Relaxed structures from a DFT study of these cases:
- bulk wurtzite AlN; stress-free
- bulk rock-salt TiC; stress-free
- a shorted capacitor of wurtzite AlN (0001) between C-ended TiC(111) electrodes; 8 cation planes thick, rock-salt TiC strained to fit the film, abrupt single-domain model

They can include metastable forms, forms that only their symmetry keeps from distorting, and reference structures, such as a clean host or a free molecule. Many lattices were held, and may come from another functional. Learned potentials proposed many of the starting structures, and made any amorphous part.

A periodic stack of film and electrode (8 Al, 4 C, 8 N and 3 Ti atoms), relaxed in r2SCAN+rVV10 with its third lattice vector free:
23
Lattice="3.1007 0 0 -1.5503 2.6853 0 -1.5076 -0.8919 28.9165" pbc="T T T"
N 0.01 0.003 1.84
Al 1.56 0.898 2.471
N 1.56 0.899 4.345
Al 0.01 0.004 4.968
N 0.007 0.005 6.841
Al 1.558 0.9 7.463
N 1.555 0.9 9.337
Al 0.005 0.005 9.959
N 0.005 0.006 11.833
Al 1.555 0.901 12.456
N 1.556 0.902 14.33
Al 0.006 0.007 14.955
N 0.006 0.007 16.829
Al -1.546 0.902 17.459
C -1.52 0.902 19.451
Ti 0.029 1.799 20.483
C 0.042 0.011 21.839
Ti -1.515 0.908 22.992
C 0.042 1.805 24.319
Ti 0.045 0.015 25.453
C -1.503 0.912 26.85
N -1.495 0.9 28.277
Al -1.495 -0.89 28.875
